Relaxed structures: F-43m ZnS(100) on I-4 ZnGa2S4(100)

4 cells of ZnS(100) on 1 of ZnGa2S4(100), with [010] along [010]; the film is strained by −1.7% and −3.8% in the plane and +3.3% along its normal. The learned potential PET-MAD placed the film on the substrate, for up to three pairs of terminations. DFT then relaxed up to 6 Å on each side of the interface, with the rest of the substrate held and the rest of the film rigid, and the same atoms of each slab alone.

The interface (14 Ga, 56 S and 35 Zn atoms), relaxed in r2SCAN+rVV10:
105
Lattice="5.2788 0 0 0 10.3367 0 0 0 51.84" pbc="T T F"
S 1.373 1.212 6.791
S 3.924 3.956 6.904
Ga 2.604 2.518 8.032
Zn 0.304 0.399 8.514
Ga 4.95 4.748 8.627
S 3.95 6.545 9.544
S 1.371 3.785 9.636
S 1.383 8.983 9.587
S 3.9 1.396 9.651
Ga 0.016 7.769 10.944
Ga 2.666 10.332 10.935
Zn 2.616 5.214 10.97
S 1.312 1.339 12.208
S 4.01 3.832 12.247
S 1.33 6.544 12.343
S 3.907 8.981 12.281
Zn 0 0 13.586
Ga 2.639 2.584 13.586
Ga 0 5.168 13.586
S 3.942 6.524 14.846
S 1.26 3.813 14.923
S 1.38 8.981 14.889
S 3.976 1.356 14.966
Ga 2.639 0 16.226
Zn 2.639 5.168 16.226
Ga 0 7.753 16.226
S 1.302 1.356 17.485
S 4.019 3.813 17.528
S 1.337 6.524 17.605
S 3.899 8.981 17.562
Zn 0 0 18.865
Ga 2.639 2.584 18.865
Ga 0 5.168 18.865
S 3.942 6.522 20.125
S 3.979 1.358 20.242
S 1.256 3.808 20.198
S 1.38 8.984 20.17
Zn 2.622 5.173 21.496
Ga 5.276 7.758 21.509
Ga 2.65 10.334 21.503
S 1.309 1.361 22.764
S 4.024 3.821 22.8
S 3.901 8.985 22.84
S 1.328 6.516 22.886
Ga 2.673 2.563 24.106
Ga 5.194 5.248 24.148
Zn 0.086 10.249 24.161
S 3.913 6.532 25.429
S 1.405 8.95 25.428
S 3.95 1.287 25.492
S 1.321 3.882 25.464
Zn 0.029 7.787 26.79
Zn 2.551 10.249 26.847
Zn 5.26 2.573 26.909
Zn 2.711 5.251 26.864
S 1.325 1.297 28.244
S 3.951 3.885 28.247
S 1.316 6.463 28.229
S 3.963 9.041 28.228
Zn 2.636 2.585 29.64
Zn 0.012 5.185 29.626
Zn 2.642 7.756 29.611
Zn 5.267 10.325 29.618
S 3.961 1.292 31.009
S 1.317 3.88 31.012
S 3.957 6.463 31.008
S 1.321 9.046 31.006
Zn 2.639 0.002 32.395
Zn 5.278 2.586 32.395
Zn 2.639 5.17 32.395
Zn 5.278 7.755 32.395
S 1.319 1.294 33.782
S 3.958 3.878 33.782
S 1.319 6.463 33.782
S 3.958 9.047 33.782
Zn 5.278 0.002 35.169
Zn 2.639 2.586 35.169
Zn 5.278 5.17 35.169
Zn 2.639 7.755 35.169
S 3.958 1.294 36.557
S 1.319 3.878 36.557
S 3.958 6.463 36.557
S 1.319 9.047 36.557
Zn 2.639 0.002 37.944
Zn 5.278 2.586 37.944
Zn 2.639 5.17 37.944
Zn 5.278 7.755 37.944
S 1.32 1.294 39.341
S 3.959 3.879 39.317
S 1.32 6.463 39.341
S 3.959 9.047 39.317
Zn 2.655 2.602 40.715
Zn 5.26 5.158 40.715
Zn 2.655 7.77 40.715
Zn 5.26 10.327 40.715
S 3.958 1.297 42.119
S 1.321 3.882 42.103
S 3.958 6.465 42.119
S 1.321 9.05 42.103
Zn 2.341 0.306 43.435
Zn 0.3 2.293 43.43
Zn 2.341 5.474 43.435
Zn 0.3 7.462 43.43
S 1.315 1.297 45.06
S 1.315 6.466 45.06

The strained slab of F-43m ZnS(100) alone (28 S and 28 Zn atoms), relaxed in r2SCAN+rVV10:
56
Lattice="5.2788 0 0 0 10.3367 0 0 0 33.6" pbc="T T F"
S 1.313 3.884 6.891
S 1.314 9.053 6.891
Zn 0.306 2.891 8.532
Zn 2.33 4.864 8.534
Zn 0.307 8.059 8.532
Zn 2.331 10.032 8.534
S 1.317 1.294 9.87
S 3.957 3.877 9.852
S 1.318 6.462 9.871
S 3.957 9.045 9.852
Zn 5.257 0.016 11.257
Zn 2.656 2.572 11.258
Zn 5.257 5.184 11.257
Zn 2.656 7.741 11.258
S 1.316 3.878 12.63
S 1.316 9.046 12.63
S 3.956 1.293 12.652
S 3.956 6.461 12.652
Zn 2.636 0.002 14.025
Zn 5.275 2.586 14.025
Zn 2.636 5.17 14.025
Zn 5.275 7.754 14.025
S 1.316 1.294 15.412
S 3.955 3.878 15.412
S 1.316 6.462 15.412
S 3.955 9.046 15.412
Zn 5.275 0.002 16.8
Zn 2.636 2.586 16.8
Zn 5.275 5.17 16.8
Zn 2.636 7.754 16.8
S 3.955 1.294 18.187
S 1.316 3.878 18.187
S 3.955 6.462 18.187
S 1.316 9.046 18.187
Zn 2.636 0.002 19.574
Zn 5.275 2.586 19.574
Zn 2.636 5.17 19.574
Zn 5.275 7.754 19.574
S 3.956 3.878 20.947
S 3.956 9.047 20.947
S 1.317 1.294 20.971
S 1.317 6.462 20.971
Zn 2.652 2.601 22.345
Zn 5.256 5.158 22.346
Zn 2.652 7.77 22.345
Zn 5.256 10.326 22.346
S 3.955 1.296 23.749
S 1.318 3.881 23.734
S 3.955 6.465 23.749
S 1.318 9.05 23.734
Zn 2.338 0.305 25.065
Zn 0.297 2.293 25.06
Zn 2.338 5.474 25.065
Zn 0.297 7.461 25.06
S 1.312 1.297 26.69
S 1.312 6.465 26.69

The interface (14 Ga, 56 S and 35 Zn atoms), relaxed in r2SCAN+rVV10:
105
Lattice="5.2788 0 0 0 10.3367 0 0 0 51.84" pbc="T T F"
S 1.373 1.212 6.809
S 3.924 3.956 6.922
Ga 2.604 2.518 8.05
Zn 0.304 0.399 8.532
Ga 4.95 4.748 8.645
S 3.95 6.545 9.562
S 1.383 8.983 9.605
S 3.9 1.396 9.669
S 1.371 3.785 9.654
Zn 2.616 5.214 10.988
Ga 0.016 7.769 10.962
Ga 2.666 10.332 10.953
S 1.312 1.339 12.226
S 4.01 3.832 12.265
S 3.907 8.981 12.299
S 1.33 6.544 12.361
Zn 0 0 13.604
Ga 2.639 2.584 13.604
Ga 0 5.168 13.604
S 1.26 3.813 14.941
S 3.942 6.524 14.864
S 1.38 8.981 14.906
S 3.976 1.356 14.984
Ga 2.639 0 16.243
Zn 2.639 5.168 16.243
Ga 0 7.753 16.243
S 1.302 1.356 17.503
S 4.019 3.813 17.546
S 1.337 6.524 17.623
S 3.899 8.981 17.58
Zn 0 0 18.883
Ga 2.639 2.584 18.883
Ga 0 5.168 18.883
S 3.945 6.547 20.119
S 1.262 3.829 20.223
S 1.37 8.967 20.178
S 3.969 1.339 20.263
Zn 2.644 5.228 21.498
Ga 5.268 7.756 21.521
Ga 2.62 10.315 21.522
S 1.376 1.354 22.809
S 3.899 3.823 22.834
S 1.328 6.561 22.942
S 3.877 8.941 22.875
Zn 5.004 0.297 23.94
Ga 0.293 4.797 23.886
Ga 2.654 2.537 24.401
S 4.013 1.318 25.61
S 1.27 3.852 25.567
Zn 2.803 0.204 27.465
Zn 2.535 5.146 27.679
S 1.115 6.694 28.005
S 4.094 8.907 28.014
S 1.169 1.476 28.07
S 4.102 3.762 28.075
Zn 5.272 0.002 29.442
Zn 2.607 7.824 29.432
Zn 2.622 2.61 29.505
Zn 5.252 5.249 29.468
S 3.951 1.305 30.86
S 1.3 3.94 30.86
S 3.911 6.512 30.853
S 1.309 9.089 30.864
Zn 5.257 2.626 32.236
Zn 5.254 7.793 32.235
Zn 2.619 0.042 32.251
Zn 2.621 5.215 32.252
S 1.299 1.335 33.63
S 3.938 3.919 33.63
S 1.299 6.503 33.63
S 3.938 9.087 33.63
Zn 5.258 0.043 35.017
Zn 2.618 2.627 35.017
Zn 5.258 5.211 35.017
Zn 2.618 7.795 35.017
S 3.938 1.335 36.405
S 1.299 3.919 36.405
S 3.938 6.503 36.405
S 1.299 9.087 36.405
Zn 2.618 0.043 37.792
Zn 5.258 2.627 37.792
Zn 2.618 5.211 37.792
Zn 5.258 7.795 37.792
S 1.299 1.335 39.179
S 3.938 3.919 39.179
S 1.299 6.503 39.179
S 3.938 9.087 39.179
Zn 2.618 2.628 40.546
Zn 2.618 7.796 40.546
Zn 5.258 0.043 40.567
Zn 5.258 5.211 40.567
S 3.928 1.349 41.948
S 1.309 3.906 41.948
S 3.928 6.518 41.948
S 1.309 9.075 41.948
Zn 2.617 0.045 43.334
Zn 5.256 2.63 43.346
Zn 2.617 5.213 43.334
Zn 5.256 7.798 43.346
S 1.127 1.157 44.772
S 4.109 4.101 44.774
S 1.127 6.326 44.772
S 4.109 9.269 44.774
Zn 2.618 2.629 45.008
Zn 2.618 7.798 45.008

The strained slab of F-43m ZnS(100) alone (28 S and 28 Zn atoms), relaxed in r2SCAN+rVV10:
56
Lattice="5.2788 0 0 0 10.3367 0 0 0 30.24" pbc="T T F"
Zn 2.606 0.036 6.516
Zn 2.607 5.204 6.516
S 1.118 1.51 6.75
S 4.101 3.733 6.747
S 1.118 6.678 6.749
S 4.1 8.901 6.747
Zn 5.249 0.035 8.173
Zn 2.612 2.619 8.187
Zn 5.25 5.203 8.173
Zn 2.612 7.787 8.187
S 3.921 1.313 9.578
S 1.3 3.925 9.578
S 3.922 6.482 9.577
S 1.299 9.094 9.577
Zn 2.61 0.035 10.972
Zn 5.25 2.619 10.95
Zn 2.611 5.204 10.972
Zn 5.25 7.788 10.95
S 1.289 1.326 12.346
S 3.928 3.91 12.346
S 1.289 6.494 12.346
S 3.928 9.078 12.346
Zn 5.248 0.034 13.733
Zn 2.608 2.618 13.733
Zn 5.248 5.202 13.733
Zn 2.608 7.786 13.733
S 3.928 1.326 15.121
S 1.289 3.91 15.121
S 3.928 6.494 15.121
S 1.289 9.078 15.121
Zn 2.608 0.034 16.508
Zn 5.248 2.618 16.508
Zn 2.608 5.202 16.508
Zn 5.248 7.786 16.508
S 1.289 1.326 17.895
S 3.928 3.91 17.895
S 1.289 6.494 17.895
S 3.928 9.078 17.895
Zn 5.248 0.034 19.283
Zn 2.608 2.619 19.262
Zn 5.248 5.202 19.283
Zn 2.608 7.787 19.262
S 3.918 1.34 20.663
S 1.299 3.897 20.663
S 3.918 6.509 20.663
S 1.299 9.066 20.663
Zn 2.607 0.036 22.049
Zn 2.607 5.204 22.049
Zn 5.246 2.621 22.062
Zn 5.246 7.789 22.062
S 1.117 1.148 23.488
S 4.099 4.091 23.49
S 1.117 6.317 23.488
S 4.099 9.26 23.49
Zn 2.608 2.62 23.724
Zn 2.608 7.788 23.724
